Relaxed structures from a DFT study of a free-standing (110) film of 6 cation layers cut from tetragonal (P42/nmc) Hf0.5Zr0.5O2; indexed on a 3.6 × 3.6 × 5.2 Å cell, Hf and Zr in alternate planes, at -1.5% biaxial strain, bare

They can include metastable forms, forms that only their symmetry keeps from distorting, and reference structures, such as a clean host or a free molecule. Many lattices were held, and may come from another functional. Learned potentials proposed many of the starting structures, and made any amorphous part.

A bulk crystal (Hf0.5Zr0.5O2), relaxed in r2SCAN+rVV10 with the lattice of the film's plane held:
{"group": "C222", "cell": {"a": 4.987, "b": 5.093, "c": 5.103}, "sites": [["Hf", "2d", 0, 0, 0.5], ["O", "4k", 0.25, 0.25, 0.2079], ["O", "4k", 0.25, 0.25, 0.7046], ["Zr", "2b", 0, 0.5, 0]]}

A film (6 Hf, 24 O and 6 Zr atoms), relaxed in r2SCAN+rVV10:
36
Lattice="4.9865 0 0 0 5.1029 0 0 0 28.9" pbc="T T F"
O 1.234 1.306 7.02
O 3.751 3.793 7.021
Zr 2.493 5.101 7.908
Hf 0 2.55 8.055
O 3.737 1.195 8.962
O 1.249 3.904 8.962
O 1.195 1.386 9.582
O 3.792 3.713 9.583
Hf 2.492 2.551 10.592
Zr 4.985 5.102 10.603
O 3.778 1.453 11.717
O 1.205 3.649 11.717
O 1.224 1.074 12.041
O 3.759 4.029 12.04
Hf 4.985 2.552 13.121
Zr 2.492 0 13.217
O 3.738 3.552 14.449
O 3.737 1.084 14.451
O 1.244 1.552 14.45
O 1.245 4.02 14.45
Zr 4.985 0.001 15.683
Hf 2.492 2.552 15.778
O 1.266 1.076 16.86
O 3.717 4.03 16.858
O 3.699 1.454 17.183
O 1.285 3.652 17.183
Zr 2.493 0.001 18.297
Hf 0 2.551 18.308
O 1.299 1.39 19.318
O 3.689 3.717 19.316
O 3.744 1.199 19.939
O 1.246 3.908 19.939
Hf 2.495 2.554 20.844
Zr 0.003 0.003 20.992
O 1.261 1.311 21.88
O 3.73 3.797 21.878

A film (6 Hf, 24 O and 6 Zr atoms), relaxed in r2SCAN+rVV10:
36
Lattice="4.9865 0 0 0 5.1029 0 0 0 28.9" pbc="T T F"
O 3.744 1.278 7.017
O 1.202 3.835 7.017
Zr 2.474 0.006 7.969
Hf 4.967 2.557 7.989
O 1.247 1.322 8.954
O 3.693 3.787 8.954
O 3.714 1.253 9.572
O 1.224 3.854 9.571
Zr 4.964 0.002 10.562
Hf 2.469 2.555 10.618
O 1.274 1.124 11.691
O 3.659 3.99 11.689
O 3.704 1.488 12.045
O 1.228 3.626 12.043
Zr 2.467 0.004 13.114
Hf 4.961 2.554 13.222
O 3.715 1.014 14.449
O 1.22 1.487 14.447
O 3.711 3.617 14.448
O 1.22 4.092 14.451
Hf 2.464 2.552 15.674
Zr 4.953 5.098 15.787
O 3.705 1.473 16.856
O 1.198 3.607 16.854
O 1.148 1.107 17.212
O 3.754 3.978 17.205
Hf 4.946 2.542 18.28
Zr 2.453 5.094 18.337
O 3.689 1.252 19.329
O 1.189 3.855 19.326
O 1.169 1.321 19.944
O 3.708 3.786 19.944
Hf 2.442 2.55 20.911
Zr 4.934 5.102 20.929
O 3.662 1.272 21.883
O 1.217 3.829 21.881

A film (6 Hf, 24 O and 6 Zr atoms), relaxed in r2SCAN+rVV10:
36
Lattice="4.9865 0 0 0 5.1029 0 0 0 29" pbc="T T F"
O 1.211 1.353 6.989
O 3.75 3.858 6.986
Zr 2.483 0.052 7.873
Hf 4.974 2.606 7.989
O 3.705 1.301 8.871
O 1.251 3.917 8.873
O 1.184 1.404 9.605
O 3.763 3.823 9.602
Zr 4.958 0.071 10.559
Hf 2.465 2.624 10.593
O 3.697 1.33 11.575
O 1.221 3.902 11.575
O 1.211 1.36 12.188
O 3.7 3.869 12.187
Zr 2.449 0.056 13.191
Hf 4.943 2.607 13.199
O 3.694 1.347 14.209
O 1.191 3.884 14.208
O 1.197 1.347 14.793
O 3.681 3.886 14.791
Zr 4.927 0.071 15.81
Hf 2.435 2.623 15.801
O 3.671 1.356 16.813
O 1.173 3.863 16.812
O 1.165 1.32 17.427
O 3.676 3.894 17.424
Zr 2.421 0.057 18.442
Hf 4.915 2.61 18.407
O 3.635 1.391 19.398
O 1.228 3.809 19.395
O 1.165 1.291 20.13
O 3.697 3.908 20.127
Hf 2.426 2.605 21.011
Zr 4.917 0.055 21.128
O 3.65 1.352 22.014
O 1.203 3.858 22.011
